Relaxed structures from a DFT study of these cases:
- a 2-atom Sn cluster on bare MgO(100)
- a single Sn adatom on bare MgO(100)
- a 3-atom Sn cluster on bare MgO(100)
- a 4-atom Sn cluster on bare MgO(100)
- a 5-atom Sn cluster on bare MgO(100)
- a 6-atom Sn cluster on bare MgO(100)

They can include metastable forms and reference structures, such as a clean host or a free molecule. Learned potentials proposed many of the starting structures, and made any amorphous part.

A slab (Mg48O48Sn, net moment 2 μB), relaxed in r2SCAN+rVV10 with the first 32 atoms held:
97
Lattice="11.8655 0 0 0 11.8655 0 0 0 22.7" pbc="T T F"
O 1.465 1.476 2
O 4.431 1.476 2
O 7.398 1.476 2
O 10.364 1.476 2
Mg 2.948 2.96 2.04
Mg 5.915 2.96 2.04
Mg 8.881 2.96 2.04
Mg 11.847 2.96 2.04
O 1.465 4.443 2
O 4.431 4.443 2
O 7.398 4.443 2
O 10.364 4.443 2
Mg 2.948 5.926 2.04
Mg 5.915 5.926 2.04
Mg 8.881 5.926 2.04
Mg 11.847 5.926 2.04
O 1.465 7.409 2
O 4.431 7.409 2
O 7.398 7.409 2
O 10.364 7.409 2
Mg 2.948 8.892 2.04
Mg 5.915 8.892 2.04
Mg 8.881 8.892 2.04
Mg 11.847 8.892 2.04
O 1.465 10.376 2
O 4.431 10.376 2
O 7.398 10.376 2
O 10.364 10.376 2
Mg 2.948 11.859 2.04
Mg 5.915 11.859 2.04
Mg 8.881 11.859 2.04
Mg 11.847 11.859 2.04
O 2.957 0.002 4.136
O 5.906 0.002 4.136
Mg 1.464 1.476 4.126
Mg 4.431 1.476 4.103
Mg 7.399 1.476 4.126
Mg 10.364 1.476 4.118
O 2.957 2.951 4.136
O 5.906 2.951 4.136
O 8.88 2.961 4.118
O 11.848 2.961 4.118
Mg 1.461 4.447 4.118
Mg 4.431 4.444 4.126
Mg 7.402 4.447 4.118
Mg 10.364 4.444 4.12
O 2.947 5.926 4.118
O 5.916 5.926 4.118
O 8.882 5.927 4.118
O 11.846 5.927 4.118
Mg 1.464 7.409 4.12
Mg 4.431 7.409 4.118
Mg 7.399 7.409 4.12
Mg 10.364 7.409 4.119
O 2.947 8.893 4.118
O 5.916 8.893 4.118
O 8.882 8.891 4.117
O 11.846 8.891 4.117
Mg 1.461 10.372 4.118
Mg 4.431 10.375 4.126
Mg 7.402 10.372 4.118
Mg 10.364 10.374 4.12
O 8.88 11.857 4.118
O 11.848 11.857 4.118
O 1.463 1.476 6.22
O 7.4 1.476 6.22
O 10.364 1.476 6.235
Mg 2.902 3.006 6.226
Mg 5.961 3.006 6.226
Mg 8.888 2.959 6.203
Mg 11.84 2.959 6.203
O 4.431 4.444 6.22
O 10.364 4.443 6.237
O 1.454 4.454 6.23
O 7.409 4.454 6.23
Mg 2.948 5.933 6.203
Mg 5.914 5.933 6.203
Mg 8.883 5.928 6.202
Mg 11.845 5.928 6.202
O 1.465 7.409 6.236
O 4.431 7.409 6.235
O 7.398 7.409 6.237
O 10.364 7.409 6.238
Mg 2.948 8.885 6.203
Mg 5.914 8.885 6.203
Mg 8.883 8.89 6.202
Mg 11.845 8.89 6.202
O 1.454 10.364 6.23
O 4.431 10.374 6.22
O 7.409 10.364 6.23
O 10.364 10.376 6.237
Mg 2.902 11.813 6.226
Mg 5.961 11.813 6.226
Mg 8.888 11.859 6.203
Mg 11.84 11.859 6.203
O 4.432 1.476 6.354
Sn 4.431 1.475 8.6

A slab (Mg48O48Sn, net moment 2 μB), relaxed in PBEsol with the first 32 atoms held:
97
Lattice="11.8655 0 0 0 11.8655 0 0 0 22.7" pbc="T T F"
O 1.465 1.476 2
O 4.431 1.476 2
O 7.398 1.476 2
O 10.364 1.476 2
Mg 2.948 2.96 2.04
Mg 5.915 2.96 2.04
Mg 8.881 2.96 2.04
Mg 11.847 2.96 2.04
O 1.465 4.443 2
O 4.431 4.443 2
O 7.398 4.443 2
O 10.364 4.443 2
Mg 2.948 5.926 2.04
Mg 5.915 5.926 2.04
Mg 8.881 5.926 2.04
Mg 11.847 5.926 2.04
O 1.465 7.409 2
O 4.431 7.409 2
O 7.398 7.409 2
O 10.364 7.409 2
Mg 2.948 8.892 2.04
Mg 5.915 8.892 2.04
Mg 8.881 8.892 2.04
Mg 11.847 8.892 2.04
O 1.465 10.376 2
O 4.431 10.376 2
O 7.398 10.376 2
O 10.364 10.376 2
Mg 2.948 11.859 2.04
Mg 5.915 11.859 2.04
Mg 8.881 11.859 2.04
Mg 11.847 11.859 2.04
Mg 1.465 1.476 4.141
Mg 4.431 1.476 4.115
Mg 7.398 1.476 4.141
Mg 10.364 1.476 4.132
O 5.906 2.951 4.15
O 8.88 2.961 4.132
O 11.848 2.961 4.131
Mg 1.461 4.446 4.133
Mg 4.431 4.443 4.141
Mg 7.401 4.446 4.133
Mg 10.364 4.444 4.134
O 2.947 5.926 4.132
O 5.916 5.926 4.131
O 8.882 5.927 4.131
O 11.846 5.927 4.131
Mg 1.464 7.409 4.134
Mg 4.431 7.409 4.132
Mg 7.399 7.409 4.134
Mg 10.364 7.409 4.132
O 2.947 8.893 4.131
O 5.916 8.893 4.131
O 8.882 8.891 4.131
O 11.846 8.891 4.131
Mg 1.461 10.372 4.133
Mg 4.431 10.375 4.141
Mg 7.401 10.372 4.133
Mg 10.364 10.374 4.134
O 8.88 11.857 4.132
O 11.848 11.857 4.132
O 2.957 0.002 4.15
O 5.906 0.002 4.15
O 2.957 2.951 4.15
Mg 8.889 2.96 6.229
Mg 11.84 2.96 6.229
Mg 2.948 5.934 6.229
Mg 5.915 5.934 6.229
Mg 8.884 5.929 6.227
Mg 11.845 5.929 6.227
Mg 2.948 8.885 6.229
Mg 5.915 8.885 6.229
Mg 8.884 8.89 6.227
Mg 11.845 8.89 6.227
Mg 8.889 11.858 6.229
Mg 11.84 11.858 6.229
O 1.462 1.476 6.253
O 7.401 1.476 6.253
O 10.364 1.476 6.266
Mg 2.902 3.006 6.256
Mg 5.961 3.006 6.256
O 4.431 4.446 6.253
O 10.364 4.443 6.267
O 1.453 4.455 6.262
O 7.41 4.455 6.262
O 1.465 7.409 6.267
O 4.431 7.409 6.266
O 7.398 7.409 6.267
O 10.364 7.409 6.268
O 1.453 10.363 6.262
O 4.431 10.372 6.252
O 7.41 10.363 6.262
O 10.364 10.375 6.267
Mg 2.902 11.813 6.256
Mg 5.961 11.813 6.256
O 4.431 1.476 6.364
Sn 4.431 1.475 8.613

A slab (Mg48O48Sn, net moment 2 μB), relaxed in rev-vdW-DF2 with the first 32 atoms held:
97
Lattice="11.8655 0 0 0 11.8655 0 0 0 22.7" pbc="T T F"
O 1.465 1.476 2
O 4.431 1.476 2
O 7.398 1.476 2
O 10.364 1.476 2
Mg 2.948 2.96 2.04
Mg 5.915 2.96 2.04
Mg 8.881 2.96 2.04
Mg 11.847 2.96 2.04
O 1.465 4.443 2
O 4.431 4.443 2
O 7.398 4.443 2
O 10.364 4.443 2
Mg 2.948 5.926 2.04
Mg 5.915 5.926 2.04
Mg 8.881 5.926 2.04
Mg 11.847 5.926 2.04
O 1.465 7.409 2
O 4.431 7.409 2
O 7.398 7.409 2
O 10.364 7.409 2
Mg 2.948 8.892 2.04
Mg 5.915 8.892 2.04
Mg 8.881 8.892 2.04
Mg 11.847 8.892 2.04
O 1.465 10.376 2
O 4.431 10.376 2
O 7.398 10.376 2
O 10.364 10.376 2
Mg 2.948 11.859 2.04
Mg 5.915 11.859 2.04
Mg 8.881 11.859 2.04
Mg 11.847 11.859 2.04
Mg 4.431 1.476 4.132
Mg 10.364 1.476 4.148
O 8.881 2.961 4.148
O 11.847 2.961 4.148
Mg 1.461 4.446 4.149
Mg 7.401 4.446 4.149
O 2.947 5.926 4.148
O 5.916 5.926 4.148
O 8.882 5.927 4.148
O 11.846 5.927 4.148
Mg 4.431 7.409 4.148
Mg 10.364 7.409 4.149
O 2.947 8.893 4.148
O 5.916 8.893 4.148
O 8.882 8.891 4.148
O 11.846 8.891 4.148
Mg 1.461 10.372 4.149
Mg 7.401 10.372 4.149
O 8.881 11.857 4.148
O 11.847 11.857 4.148
O 2.956 0.002 4.166
O 5.906 0.002 4.166
Mg 1.464 1.476 4.157
Mg 7.399 1.476 4.157
O 2.957 2.951 4.166
O 5.906 2.951 4.166
Mg 4.431 4.444 4.157
Mg 10.364 4.444 4.15
Mg 1.464 7.409 4.15
Mg 7.399 7.409 4.15
Mg 4.431 10.375 4.157
Mg 10.364 10.374 4.15
O 1.462 1.476 6.28
O 7.401 1.476 6.28
O 10.364 1.476 6.295
Mg 2.904 3.004 6.289
Mg 5.959 3.004 6.289
Mg 8.888 2.959 6.265
Mg 11.84 2.96 6.265
O 4.431 4.446 6.28
O 10.364 4.443 6.296
O 1.454 4.454 6.291
O 7.409 4.454 6.291
Mg 2.948 5.933 6.265
Mg 5.915 5.933 6.265
Mg 8.883 5.928 6.264
Mg 11.845 5.928 6.264
O 1.465 7.409 6.296
O 4.431 7.409 6.295
O 7.398 7.409 6.296
O 10.364 7.409 6.297
Mg 2.948 8.885 6.265
Mg 5.915 8.886 6.265
Mg 8.883 8.89 6.264
Mg 11.845 8.89 6.264
O 1.454 10.365 6.291
O 4.431 10.373 6.28
O 7.409 10.365 6.291
O 10.364 10.375 6.296
Mg 2.904 11.815 6.289
Mg 5.958 11.815 6.289
Mg 8.888 11.859 6.265
Mg 11.84 11.859 6.265
O 4.432 1.476 6.415
Sn 4.431 1.477 8.711

A slab (Mg48O48Sn2), relaxed in r2SCAN+rVV10 with the first 32 atoms held:
98
Lattice="11.8655 0 0 0 11.8655 0 0 0 22.7" pbc="T T F"
O 1.465 1.476 2
O 4.431 1.476 2
O 7.398 1.476 2
O 10.364 1.476 2
Mg 2.948 2.96 2.04
Mg 5.915 2.96 2.04
Mg 8.881 2.96 2.04
Mg 11.847 2.96 2.04
O 1.465 4.443 2
O 4.431 4.443 2
O 7.398 4.443 2
O 10.364 4.443 2
Mg 2.948 5.926 2.04
Mg 5.915 5.926 2.04
Mg 8.881 5.926 2.04
Mg 11.847 5.926 2.04
O 1.465 7.409 2
O 4.431 7.409 2
O 7.398 7.409 2
O 10.364 7.409 2
Mg 2.948 8.892 2.04
Mg 5.915 8.892 2.04
Mg 8.881 8.892 2.04
Mg 11.847 8.892 2.04
O 1.465 10.376 2
O 4.431 10.376 2
O 7.398 10.376 2
O 10.364 10.376 2
Mg 2.948 11.859 2.04
Mg 5.915 11.859 2.04
Mg 8.881 11.859 2.04
Mg 11.847 11.859 2.04
Mg 1.467 1.476 4.118
Mg 4.433 1.476 4.118
Mg 7.396 1.476 4.118
Mg 10.363 1.476 4.118
O 2.952 2.958 4.114
O 5.915 2.958 4.115
O 8.877 2.958 4.114
O 11.847 2.96 4.114
Mg 1.47 4.438 4.122
Mg 4.435 4.438 4.119
Mg 7.394 4.439 4.119
Mg 10.359 4.438 4.122
O 2.94 5.933 4.131
O 5.915 5.923 4.114
O 8.889 5.933 4.131
O 11.847 5.938 4.146
Mg 1.464 7.409 4.116
Mg 4.432 7.409 4.123
Mg 7.397 7.409 4.123
Mg 10.365 7.409 4.117
O 2.939 8.886 4.131
O 5.915 8.896 4.113
O 8.889 8.886 4.131
O 11.847 8.88 4.146
Mg 1.47 10.381 4.122
Mg 4.435 10.38 4.118
Mg 7.394 10.38 4.119
Mg 10.359 10.381 4.122
O 2.951 11.86 4.114
O 5.915 11.861 4.115
O 8.877 11.86 4.114
O 11.847 11.859 4.114
Mg 2.951 0.002 6.203
Mg 8.878 0.002 6.203
Mg 11.847 0.01 6.205
O 1.465 1.476 6.233
O 4.432 1.476 6.235
O 7.397 1.476 6.234
O 10.364 1.476 6.233
Mg 11.847 2.943 6.205
Mg 2.951 2.951 6.203
Mg 5.915 2.956 6.203
Mg 8.878 2.951 6.203
O 1.479 4.426 6.213
O 4.441 4.434 6.23
O 7.388 4.434 6.23
O 10.35 4.426 6.213
Mg 11.847 5.826 6.243
Mg 2.998 5.887 6.226
Mg 5.914 5.927 6.205
Mg 8.831 5.887 6.227
O 4.435 7.409 6.215
O 7.394 7.409 6.216
Mg 2.997 8.931 6.226
Mg 5.914 8.892 6.205
Mg 8.832 8.932 6.226
Mg 11.848 8.992 6.242
O 1.479 10.392 6.213
O 4.441 10.385 6.23
O 7.388 10.385 6.23
O 10.35 10.392 6.213
Mg 5.915 11.863 6.203
O 1.462 7.409 6.305
O 10.367 7.409 6.305
Sn 1.376 7.408 8.589
Sn 10.457 7.409 8.587

A slab (Mg48O48Sn2), relaxed in PBEsol with the first 32 atoms held:
98
Lattice="11.8655 0 0 0 11.8655 0 0 0 22.7" pbc="T T F"
O 1.465 1.476 2
O 4.431 1.476 2
O 7.398 1.476 2
O 10.364 1.476 2
Mg 2.948 2.96 2.04
Mg 5.915 2.96 2.04
Mg 8.881 2.96 2.04
Mg 11.847 2.96 2.04
O 1.465 4.443 2
O 4.431 4.443 2
O 7.398 4.443 2
O 10.364 4.443 2
Mg 2.948 5.926 2.04
Mg 5.915 5.926 2.04
Mg 8.881 5.926 2.04
Mg 11.847 5.926 2.04
O 1.465 7.409 2
O 4.431 7.409 2
O 7.398 7.409 2
O 10.364 7.409 2
Mg 2.948 8.892 2.04
Mg 5.915 8.892 2.04
Mg 8.881 8.892 2.04
Mg 11.847 8.892 2.04
O 1.465 10.376 2
O 4.431 10.376 2
O 7.398 10.376 2
O 10.364 10.376 2
Mg 2.948 11.859 2.04
Mg 5.915 11.859 2.04
Mg 8.881 11.859 2.04
Mg 11.847 11.859 2.04
Mg 1.466 1.476 4.131
Mg 4.433 1.476 4.131
Mg 7.396 1.476 4.131
Mg 10.363 1.476 4.131
O 2.951 2.958 4.128
O 5.915 2.958 4.128
O 8.878 2.958 4.128
O 11.847 2.96 4.128
Mg 1.469 4.439 4.137
Mg 4.434 4.439 4.133
Mg 7.395 4.439 4.133
Mg 10.36 4.439 4.137
O 2.94 5.933 4.146
O 5.915 5.923 4.128
O 8.889 5.933 4.146
Mg 1.463 7.409 4.128
Mg 4.431 7.409 4.137
Mg 7.398 7.409 4.137
Mg 10.366 7.409 4.129
O 2.94 8.886 4.146
O 5.915 8.895 4.128
O 8.889 8.886 4.146
Mg 1.469 10.38 4.137
Mg 4.434 10.379 4.132
Mg 7.395 10.379 4.133
Mg 10.36 10.38 4.137
O 2.951 11.86 4.128
O 5.915 11.861 4.128
O 8.878 11.86 4.128
O 11.847 11.859 4.129
O 11.847 5.937 4.16
O 11.847 8.881 4.159
Mg 2.951 0.002 6.227
Mg 8.878 0.002 6.227
Mg 11.847 0.009 6.229
Mg 11.847 2.943 6.229
Mg 2.951 2.951 6.227
Mg 5.915 2.956 6.227
Mg 8.878 2.951 6.227
O 1.479 4.426 6.244
O 10.35 4.426 6.244
Mg 5.915 5.927 6.229
O 4.435 7.409 6.246
O 7.394 7.409 6.246
Mg 5.915 8.892 6.229
O 1.479 10.393 6.244
O 10.35 10.393 6.244
Mg 5.915 11.863 6.227
O 1.465 1.476 6.262
O 4.432 1.476 6.264
O 7.397 1.476 6.264
O 10.364 1.476 6.262
O 4.442 4.433 6.26
O 7.387 4.433 6.26
Mg 11.847 5.83 6.273
Mg 2.995 5.889 6.255
Mg 8.834 5.889 6.255
O 1.462 7.409 6.323
O 10.368 7.409 6.323
Mg 2.995 8.929 6.255
Mg 8.834 8.929 6.255
Mg 11.847 8.989 6.273
O 4.442 10.385 6.26
O 7.387 10.385 6.26
Sn 1.377 7.409 8.613
Sn 10.452 7.409 8.612

A slab (Mg48O48Sn2), relaxed in rev-vdW-DF2 with the first 32 atoms held:
98
Lattice="11.8655 0 0 0 11.8655 0 0 0 22.7" pbc="T T F"
O 1.465 1.476 2
O 4.431 1.476 2
O 7.398 1.476 2
O 10.364 1.476 2
Mg 2.948 2.96 2.04
Mg 5.915 2.96 2.04
Mg 8.881 2.96 2.04
Mg 11.847 2.96 2.04
O 1.465 4.443 2
O 4.431 4.443 2
O 7.398 4.443 2
O 10.364 4.443 2
Mg 2.948 5.926 2.04
Mg 5.915 5.926 2.04
Mg 8.881 5.926 2.04
Mg 11.847 5.926 2.04
O 1.465 7.409 2
O 4.431 7.409 2
O 7.398 7.409 2
O 10.364 7.409 2
Mg 2.948 8.892 2.04
Mg 5.915 8.892 2.04
Mg 8.881 8.892 2.04
Mg 11.847 8.892 2.04
O 1.465 10.376 2
O 4.431 10.376 2
O 7.398 10.376 2
O 10.364 10.376 2
Mg 2.948 11.859 2.04
Mg 5.915 11.859 2.04
Mg 8.881 11.859 2.04
Mg 11.847 11.859 2.04
Mg 1.466 1.476 4.147
Mg 4.433 1.476 4.147
Mg 7.396 1.476 4.148
Mg 10.363 1.476 4.147
O 2.951 2.959 4.145
O 5.915 2.958 4.146
O 8.878 2.959 4.145
O 11.847 2.96 4.146
Mg 4.434 4.439 4.148
Mg 7.395 4.439 4.149
O 5.915 5.923 4.145
Mg 1.463 7.409 4.145
Mg 10.366 7.409 4.145
O 5.915 8.895 4.144
Mg 4.434 10.379 4.148
Mg 7.395 10.379 4.148
O 2.951 11.86 4.145
O 5.915 11.86 4.146
O 8.878 11.86 4.145
O 11.847 11.859 4.146
Mg 1.469 4.439 4.153
Mg 10.36 4.439 4.153
O 2.94 5.933 4.162
O 8.889 5.933 4.162
O 11.847 5.938 4.177
Mg 4.432 7.409 4.152
Mg 7.397 7.409 4.153
O 2.94 8.886 4.162
O 8.889 8.886 4.162
O 11.847 8.88 4.177
Mg 1.469 10.38 4.153
Mg 10.36 10.38 4.153
Mg 2.951 0.001 6.264
Mg 8.878 0.001 6.264
Mg 11.847 0.008 6.266
O 1.465 1.476 6.292
O 4.431 1.476 6.294
O 7.398 1.476 6.294
O 10.364 1.476 6.292
Mg 11.847 2.945 6.266
Mg 2.951 2.951 6.264
Mg 5.915 2.956 6.264
Mg 8.878 2.951 6.264
O 1.477 4.429 6.273
O 4.441 4.434 6.289
O 7.388 4.434 6.29
O 10.352 4.429 6.273
Mg 11.847 5.835 6.309
Mg 2.994 5.89 6.287
Mg 5.915 5.927 6.265
Mg 8.835 5.89 6.288
O 4.434 7.409 6.274
O 7.395 7.409 6.274
Mg 2.994 8.928 6.287
Mg 5.915 8.891 6.265
Mg 8.835 8.928 6.287
Mg 11.847 8.983 6.308
O 1.477 10.389 6.273
O 4.441 10.384 6.289
O 7.388 10.384 6.289
O 10.352 10.39 6.273
Mg 5.915 11.862 6.264
O 1.464 7.409 6.366
O 10.365 7.409 6.365
Sn 1.389 7.408 8.692
Sn 10.439 7.409 8.692

A slab (Mg48O48Sn3), relaxed in r2SCAN+rVV10 with the first 32 atoms held:
99
Lattice="11.8655 0 0 0 11.8655 0 0 0 22.7" pbc="T T F"
O 1.465 1.476 2
O 4.431 1.476 2
O 7.398 1.476 2
O 10.364 1.476 2
Mg 2.948 2.96 2.04
Mg 5.915 2.96 2.04
Mg 8.881 2.96 2.04
Mg 11.847 2.96 2.04
O 1.465 4.443 2
O 4.431 4.443 2
O 7.398 4.443 2
O 10.364 4.443 2
Mg 2.948 5.926 2.04
Mg 5.915 5.926 2.04
Mg 8.881 5.926 2.04
Mg 11.847 5.926 2.04
O 1.465 7.409 2
O 4.431 7.409 2
O 7.398 7.409 2
O 10.364 7.409 2
Mg 2.948 8.892 2.04
Mg 5.915 8.892 2.04
Mg 8.881 8.892 2.04
Mg 11.847 8.892 2.04
O 1.465 10.376 2
O 4.431 10.376 2
O 7.398 10.376 2
O 10.364 10.376 2
Mg 2.948 11.859 2.04
Mg 5.915 11.859 2.04
Mg 8.881 11.859 2.04
Mg 11.847 11.859 2.04
O 2.955 0.004 4.126
O 5.922 0 4.13
Mg 1.468 1.475 4.126
Mg 4.428 1.48 4.105
Mg 7.409 1.487 4.12
Mg 10.371 1.481 4.122
O 2.963 2.949 4.136
O 5.912 2.945 4.143
O 8.88 2.959 4.126
O 11.855 2.963 4.113
Mg 1.466 4.444 4.121
Mg 4.43 4.444 4.127
Mg 7.402 4.449 4.122
Mg 10.371 4.45 4.117
O 2.946 5.92 4.115
O 5.912 5.927 4.114
O 8.884 5.934 4.113
O 11.849 5.928 4.114
Mg 1.461 7.405 4.116
Mg 4.426 7.403 4.118
Mg 7.396 7.412 4.127
Mg 10.365 7.41 4.121
O 2.936 8.88 4.101
O 5.925 8.9 4.125
O 8.87 8.907 4.136
O 11.841 8.89 4.115
Mg 1.459 10.371 4.117
Mg 4.414 10.358 4.104
Mg 7.401 10.372 4.106
Mg 10.366 10.374 4.127
O 8.866 11.856 4.144
O 11.848 11.856 4.115
O 4.4 10.345 6.134
O 1.477 1.474 6.227
O 10.389 1.484 6.201
Mg 2.921 2.981 6.236
Mg 8.941 3.019 6.233
Mg 11.856 2.961 6.206
O 1.464 4.445 6.235
O 4.424 4.444 6.229
O 7.405 4.468 6.201
O 10.383 4.461 6.22
Mg 2.944 5.926 6.206
Mg 5.915 5.935 6.208
Mg 8.883 5.935 6.206
Mg 11.85 5.928 6.204
O 1.461 7.406 6.23
O 4.418 7.393 6.225
O 7.395 7.421 6.227
O 10.366 7.408 6.235
Mg 2.936 8.88 6.194
Mg 5.863 8.85 6.24
Mg 8.903 8.865 6.236
Mg 11.848 8.888 6.206
O 1.449 10.363 6.225
O 10.365 10.368 6.229
Mg 2.906 11.808 6.24
Mg 5.86 11.805 6.156
Mg 11.856 11.86 6.208
Mg 8.96 -0.001 6.255
O 4.454 1.464 6.336
O 7.398 1.477 6.258
Mg 5.921 3.038 6.254
O 7.385 10.398 6.335
Sn 7.617 1.695 8.567
Sn 4.704 1.057 8.669
Sn 6.982 10.648 8.667

A slab (Mg48O48Sn3), relaxed in PBEsol with the first 32 atoms held:
99
Lattice="11.8655 0 0 0 11.8655 0 0 0 22.7" pbc="T T F"
O 1.465 1.476 2
O 4.431 1.476 2
O 7.398 1.476 2
O 10.364 1.476 2
Mg 2.948 2.96 2.04
Mg 5.915 2.96 2.04
Mg 8.881 2.96 2.04
Mg 11.847 2.96 2.04
O 1.465 4.443 2
O 4.431 4.443 2
O 7.398 4.443 2
O 10.364 4.443 2
Mg 2.948 5.926 2.04
Mg 5.915 5.926 2.04
Mg 8.881 5.926 2.04
Mg 11.847 5.926 2.04
O 1.465 7.409 2
O 4.431 7.409 2
O 7.398 7.409 2
O 10.364 7.409 2
Mg 2.948 8.892 2.04
Mg 5.915 8.892 2.04
Mg 8.881 8.892 2.04
Mg 11.847 8.892 2.04
O 1.465 10.376 2
O 4.431 10.376 2
O 7.398 10.376 2
O 10.364 10.376 2
Mg 2.948 11.859 2.04
Mg 5.915 11.859 2.04
Mg 8.881 11.859 2.04
Mg 11.847 11.859 2.04
O 2.956 0.004 4.141
O 5.921 -0.001 4.144
Mg 1.468 1.474 4.141
Mg 4.428 1.48 4.117
Mg 7.408 1.486 4.132
Mg 10.37 1.48 4.138
O 8.88 2.959 4.141
O 11.855 2.963 4.127
Mg 1.466 4.443 4.135
Mg 4.431 4.444 4.142
Mg 7.402 4.448 4.138
Mg 10.37 4.449 4.132
O 2.946 5.92 4.128
O 5.912 5.927 4.128
O 8.884 5.934 4.127
O 11.849 5.928 4.127
Mg 1.461 7.405 4.129
Mg 4.427 7.404 4.132
Mg 7.396 7.412 4.141
Mg 10.364 7.41 4.136
O 2.936 8.88 4.114
O 5.926 8.9 4.14
O 11.841 8.89 4.128
Mg 1.46 10.372 4.132
Mg 4.414 10.359 4.119
Mg 7.401 10.373 4.118
Mg 10.365 10.375 4.142
O 11.848 11.856 4.128
O 2.962 2.949 4.151
O 5.912 2.945 4.158
O 8.87 8.906 4.151
O 8.866 11.856 4.159
O 10.39 1.484 6.232
Mg 11.856 2.962 6.231
O 7.406 4.469 6.232
O 10.383 4.462 6.25
Mg 2.943 5.927 6.23
Mg 5.915 5.935 6.233
Mg 8.883 5.935 6.231
Mg 11.85 5.929 6.228
Mg 2.936 8.88 6.219
Mg 11.848 8.888 6.23
O 4.399 10.343 6.165
Mg 5.862 11.806 6.187
Mg 11.856 11.859 6.233
Mg 8.958 0 6.287
O 1.476 1.474 6.258
O 7.395 1.474 6.278
Mg 2.921 2.981 6.263
Mg 5.921 3.036 6.287
Mg 8.938 3.017 6.263
O 1.464 4.445 6.266
O 4.423 4.446 6.259
O 1.461 7.406 6.26
O 4.418 7.393 6.255
O 7.396 7.42 6.258
O 10.367 7.408 6.266
Mg 5.865 8.852 6.271
Mg 8.903 8.866 6.264
O 1.448 10.362 6.255
O 10.367 10.367 6.259
Mg 2.908 11.809 6.271
O 4.451 1.469 6.365
O 7.391 10.396 6.365
Sn 7.611 1.689 8.592
Sn 4.707 1.042 8.698
Sn 6.963 10.65 8.698

A slab (Mg48O48Sn3), relaxed in rev-vdW-DF2 with the first 32 atoms held:
99
Lattice="11.8655 0 0 0 11.8655 0 0 0 22.7" pbc="T T F"
O 1.465 1.476 2
O 4.431 1.476 2
O 7.398 1.476 2
O 10.364 1.476 2
Mg 2.948 2.96 2.04
Mg 5.915 2.96 2.04
Mg 8.881 2.96 2.04
Mg 11.847 2.96 2.04
O 1.465 4.443 2
O 4.431 4.443 2
O 7.398 4.443 2
O 10.364 4.443 2
Mg 2.948 5.926 2.04
Mg 5.915 5.926 2.04
Mg 8.881 5.926 2.04
Mg 11.847 5.926 2.04
O 1.465 7.409 2
O 4.431 7.409 2
O 7.398 7.409 2
O 10.364 7.409 2
Mg 2.948 8.892 2.04
Mg 5.915 8.892 2.04
Mg 8.881 8.892 2.04
Mg 11.847 8.892 2.04
O 1.465 10.376 2
O 4.431 10.376 2
O 7.398 10.376 2
O 10.364 10.376 2
Mg 2.948 11.859 2.04
Mg 5.915 11.859 2.04
Mg 8.881 11.859 2.04
Mg 11.847 11.859 2.04
Mg 4.428 1.479 4.13
Mg 7.407 1.486 4.149
O 11.854 2.963 4.144
Mg 10.37 4.449 4.147
O 2.946 5.92 4.146
O 5.912 5.926 4.145
O 8.884 5.933 4.144
O 11.849 5.928 4.144
Mg 1.462 7.406 4.146
Mg 4.428 7.405 4.148
O 2.938 8.882 4.132
O 11.842 8.89 4.145
Mg 1.461 10.372 4.148
Mg 4.416 10.36 4.139
Mg 7.4 10.372 4.131
O 11.848 11.856 4.145
O 2.957 0.005 4.156
O 5.922 0.001 4.168
Mg 1.467 1.475 4.156
Mg 10.37 1.48 4.154
O 2.962 2.949 4.167
O 5.911 2.943 4.176
O 8.879 2.958 4.156
Mg 1.466 4.444 4.151
Mg 4.43 4.444 4.158
Mg 7.401 4.448 4.154
Mg 7.396 7.411 4.157
Mg 10.365 7.41 4.151
O 5.926 8.901 4.156
O 8.87 8.906 4.167
Mg 10.366 10.375 4.158
O 8.864 11.855 4.176
O 4.404 10.348 6.197
Mg 5.867 11.812 6.23
O 1.475 1.474 6.286
O 7.396 1.475 6.327
O 10.385 1.484 6.261
Mg 2.922 2.98 6.295
Mg 5.92 3.03 6.318
Mg 8.934 3.013 6.292
Mg 11.855 2.961 6.267
O 1.464 4.445 6.295
O 4.424 4.444 6.288
O 7.405 4.464 6.261
O 10.381 4.46 6.279
Mg 2.944 5.927 6.267
Mg 5.915 5.934 6.269
Mg 8.883 5.934 6.267
Mg 11.85 5.929 6.266
O 1.462 7.406 6.289
O 4.42 7.395 6.284
O 7.396 7.419 6.286
O 10.367 7.408 6.295
Mg 2.937 8.881 6.256
Mg 5.869 8.854 6.302
Mg 8.902 8.867 6.295
Mg 11.848 8.888 6.267
O 1.45 10.364 6.284
O 10.366 10.368 6.288
Mg 2.91 11.813 6.301
Mg 8.951 11.864 6.318
Mg 11.855 11.859 6.269
O 4.449 1.47 6.411
O 7.391 10.393 6.411
Sn 7.616 1.694 8.691
Sn 4.68 1.045 8.791
Sn 6.966 10.624 8.792
